Relaxed point defects in MgHf2Li2N4 (R-3m)

Each is one defect in a periodic cell, named by the atoms that it adds and removes. Nearby atoms may have rearranged, and its site needn't be the most stable one. Unless it was free, the lattice is the bulk crystal's, which may come from another functional.

One N vacancy (Hf24Li24Mg12N47), relaxed in r2SCAN:
107
Lattice="9.6329 5.5616 0 0 -11.1231 0 3.211 -14.8308 -10.5523" pbc="T T T"
Mg 4.818 -23.177 -10.537
Mg 3.223 -20.385 -10.548
Mg 6.422 -20.448 -10.522
Mg 9.622 -20.386 -10.548
Mg 4.768 -17.584 -10.521
Mg 8.076 -17.584 -10.521
Mg 11.24 -17.61 -10.537
Mg 3.208 -14.831 -10.537
Mg 6.421 -14.844 -10.548
Mg 9.636 -14.831 -10.537
Mg 8.026 -12.054 -10.537
Mg 11.237 -12.048 -10.537
N 3.212 -22.248 -9.208
N 4.819 -19.464 -9.215
N 8.024 -19.464 -9.215
N 3.209 -16.684 -9.21
N 6.421 -16.688 -9.216
N 9.634 -16.684 -9.211
N 4.816 -13.905 -9.208
N 8.028 -13.905 -9.208
N 11.239 -13.903 -9.208
N 6.422 -11.126 -9.211
N 9.632 -11.123 -9.208
N 11.237 -8.341 -9.208
Hf 3.208 -18.541 -7.989
Hf 6.421 -18.54 -8.014
Hf 4.815 -15.756 -7.993
Hf 8.027 -15.756 -7.994
Hf 11.24 -15.758 -8.004
Hf 3.211 -12.978 -8.002
Hf 6.422 -12.98 -7.999
Hf 9.633 -12.978 -8.002
Hf 4.815 -10.2 -7.994
Hf 8.03 -10.198 -7.994
Hf 11.237 -10.196 -8.003
Hf 9.635 -7.417 -7.989
N 4.815 -17.61 -6.783
N 3.212 -14.83 -6.785
N 6.422 -14.828 -6.783
N 9.632 -14.83 -6.786
N 4.818 -12.047 -6.782
N 8.029 -12.045 -6.783
N 11.241 -12.049 -6.782
N 3.211 -9.269 -6.784
N 6.422 -9.268 -6.787
N 9.632 -9.265 -6.783
N 8.026 -6.484 -6.785
N 11.236 -6.487 -6.782
Li 3.21 -16.672 -5.916
Li 6.418 -16.689 -5.921
Li 4.806 -13.906 -5.915
Li 8.037 -13.897 -5.92
Li 11.234 -13.916 -5.92
Li 3.208 -11.127 -5.919
Li 6.43 -11.117 -5.92
Li 9.638 -11.122 -5.918
Li 4.823 -8.349 -5.922
Li 8.012 -8.335 -5.922
Li 11.251 -8.349 -5.915
Li 9.625 -5.553 -5.921
Li 1.578 -12.042 -4.652
Li 4.841 -12.04 -4.652
Li 9.611 -9.252 -4.653
Li 1.612 -6.516 -4.651
Li 4.81 -6.514 -4.652
Li 6.442 -3.694 -4.653
Li 3.212 -14.833 -4.611
Li 8.023 -12.052 -4.636
Li 3.213 -9.263 -4.638
Li 6.422 -9.271 -4.636
Li 8.032 -6.491 -4.636
Li 9.631 -3.709 -4.635
N 1.614 -13.912 -3.75
N 3.21 -11.137 -3.771
N 6.426 -11.123 -3.76
N 9.644 -11.12 -3.77
N 1.605 -8.35 -3.761
N 4.817 -8.35 -3.76
N 8.023 -8.343 -3.76
N 6.411 -5.559 -3.77
N 9.628 -5.562 -3.759
N 8.031 -2.782 -3.76
N 4.808 -13.912 -3.749
N 3.211 -5.555 -3.749
Hf 3.211 -12.901 -2.609
Hf 1.54 -4.672 -2.608
Hf 4.882 -4.672 -2.607
Hf 1.601 -10.177 -2.54
Hf 4.822 -10.177 -2.539
Hf 8.008 -10.2 -2.539
Hf 3.211 -7.406 -2.538
Hf 6.436 -7.429 -2.54
Hf 9.64 -7.419 -2.538
Hf 8.047 -4.639 -2.539
Hf 6.415 -1.857 -2.54
Hf 9.619 -1.867 -2.54
N 1.619 -12.059 -1.346
N 3.211 -9.266 -1.341
N 6.422 -9.269 -1.336
N 1.606 -6.473 -1.347
N 4.816 -6.472 -1.346
N 8.03 -6.49 -1.341
N 6.408 -3.715 -1.347
N 9.633 -3.707 -1.336
N 4.802 -0.935 -1.347
N 8.025 -0.928 -1.342
N 9.648 1.846 -1.347
